Relaxed structures: Fm-3m LaTe(100) on R-3m MgCN2(01-12)

3 cells of LaTe(100) on 4 of MgCN2(01-12), with [001] along [2-1-10]; the film is strained by +4.4% and +0.3% in the plane and −0.4% along its normal. The learned potential PET-MAD placed the film on the substrate, for up to three pairs of terminations. DFT then relaxed up to 6 Å on each side of the interface, with the rest of the substrate held and the rest of the film rigid, and the same atoms of each slab alone.

The interface (28 C, 12 La, 28 Mg, 56 N and 12 Te atoms), relaxed in r2SCAN+rVV10:
136
Lattice="-6.4857 0 0 -3.2429 -10.1284 0 0 0 43.2" pbc="T T F"
N -8.109 -7.65 6.987
N -4.866 -7.65 6.987
N -4.866 -2.586 6.987
N -1.623 -2.586 6.987
C -8.107 -8.814 7.313
C -4.864 -8.814 7.313
C -4.864 -3.75 7.313
C -1.621 -3.75 7.313
Mg -6.487 -6.347 7.426
Mg -3.244 -6.347 7.426
Mg -6.487 -1.283 7.426
Mg -3.244 -1.283 7.426
N -8.108 -9.995 7.681
N -4.865 -9.995 7.681
N -4.865 -4.931 7.681
N -1.622 -4.931 7.681
N -6.487 -6.572 9.559
N -3.244 -6.572 9.559
N -6.487 -1.508 9.559
N -3.244 -1.508 9.559
Mg -8.108 -5.183 9.922
Mg -4.866 -5.183 9.922
Mg -4.866 -0.119 9.922
Mg -1.623 -0.119 9.922
C -6.487 -7.718 9.972
C -3.244 -7.718 9.972
C -6.487 -2.654 9.972
C -3.244 -2.654 9.972
N -6.486 -8.866 10.385
N -3.243 -8.866 10.385
N -6.486 -3.801 10.385
N -3.243 -3.801 10.385
N -8.107 -5.547 12.104
N -4.864 -5.547 12.104
N -4.864 -0.482 12.104
N -1.621 -0.482 12.104
Mg -6.486 -9.217 12.557
Mg -3.243 -9.217 12.557
C -8.107 -6.685 12.557
C -4.864 -6.685 12.557
Mg -6.486 -4.153 12.557
Mg -3.243 -4.153 12.557
C -4.864 -1.621 12.557
C -1.621 -1.621 12.557
N -8.107 -7.824 13.01
N -4.864 -7.824 13.01
N -4.864 -2.76 13.01
N -1.621 -2.76 13.01
N -6.486 -9.572 14.713
N -3.243 -9.572 14.713
N -6.486 -4.508 14.713
N -3.243 -4.508 14.713
Mg -8.107 -8.179 15.166
Mg -4.864 -8.179 15.166
C -6.486 -5.647 15.166
C -3.243 -5.647 15.166
Mg -4.864 -3.115 15.166
Mg -1.621 -3.115 15.166
C -6.486 -0.583 15.166
C -3.243 -0.583 15.166
N -6.486 -6.786 15.619
N -3.243 -6.786 15.619
N -6.486 -1.721 15.619
N -3.243 -1.721 15.619
N -8.107 -8.534 17.323
N -4.864 -8.534 17.323
N -4.864 -3.47 17.323
N -1.621 -3.47 17.323
C -8.107 -9.673 17.776
C -4.864 -9.673 17.776
Mg -6.486 -7.141 17.776
Mg -3.243 -7.141 17.776
C -4.864 -4.609 17.776
C -1.621 -4.609 17.776
Mg -6.486 -2.077 17.776
Mg -3.243 -2.077 17.776
N -8.107 -5.747 18.229
N -4.864 -5.747 18.229
N -4.864 -0.683 18.229
N -1.621 -0.683 18.229
N -6.505 -7.433 19.975
N -3.223 -7.433 19.975
N -6.489 -2.452 19.974
N -3.239 -2.452 19.974
C -6.494 -8.601 20.344
C -3.234 -8.601 20.344
Mg -8.107 -6.048 20.305
C -6.498 -3.587 20.427
C -3.23 -3.588 20.427
Mg -4.864 -1.032 20.39
Mg -1.621 -1.016 20.401
Mg -4.864 -6.085 20.467
N -6.478 -9.76 20.715
N -3.251 -9.76 20.714
N -6.501 -4.727 20.88
N -3.227 -4.727 20.88
N -4.865 -1.238 22.581
N -1.622 -1.099 22.612
N -4.864 -6.331 22.67
C -1.621 -2.315 22.85
Mg -6.511 -9.901 22.898
Mg -3.218 -9.901 22.898
N -8.107 -8.512 22.876
C -4.864 -7.476 23.123
Mg -6.477 -4.847 23.11
Mg -3.25 -4.847 23.11
N -1.621 -3.498 23.054
C -4.864 -2.362 23.072
C -8.107 -7.359 23.232
N -4.864 -8.622 23.555
N -8.107 -6.167 23.583
N -4.863 -3.482 23.573
Te -8.107 -9.577 26.074
Te -4.864 -6.112 26.181
Te -1.613 -2.704 26.245
La -4.863 -9.408 26.302
La -4.856 -2.876 26.321
La -8.107 -6.076 26.363
La -8.106 -9.517 29.373
La -4.857 -6.103 29.437
Te -4.863 -9.51 29.499
Te -8.102 -6.17 29.542
La -1.62 -2.809 29.458
Te -4.862 -2.743 29.512
Te -8.104 -9.54 32.63
Te -4.861 -6.164 32.63
Te -1.618 -2.788 32.63
La -4.863 -9.54 32.766
La -8.105 -6.164 32.766
La -4.863 -2.788 32.766
La -8.109 -9.55 35.688
La -4.866 -6.174 35.688
La -1.623 -2.798 35.688
Te -4.863 -9.548 36.075
Te -8.106 -6.172 36.075
Te -4.863 -2.796 36.075

The strained slab of Fm-3m LaTe(100) alone (12 La and 12 Te atoms), relaxed in r2SCAN+rVV10:
24
Lattice="-6.4857 0 0 -3.2429 -10.1284 0 0 0 23.04" pbc="T T F"
Te -8.086 -9.811 6.505
Te -4.843 -6.435 6.505
Te -1.6 -3.058 6.505
La -4.843 -9.81 6.899
La -8.086 -6.434 6.899
La -4.843 -3.058 6.899
La -8.085 -9.807 9.815
La -4.842 -6.43 9.815
La -1.599 -3.054 9.815
Te -4.842 -9.806 9.996
Te -8.085 -6.43 9.996
Te -4.842 -3.054 9.996
Te -8.086 -9.799 13.059
Te -4.844 -6.423 13.059
Te -1.601 -3.047 13.059
La -4.845 -9.799 13.195
La -8.088 -6.423 13.195
La -4.845 -3.047 13.195
La -8.091 -9.809 16.117
La -4.848 -6.433 16.117
La -1.605 -3.057 16.117
Te -4.846 -9.807 16.504
Te -8.089 -6.431 16.504
Te -4.846 -3.055 16.504
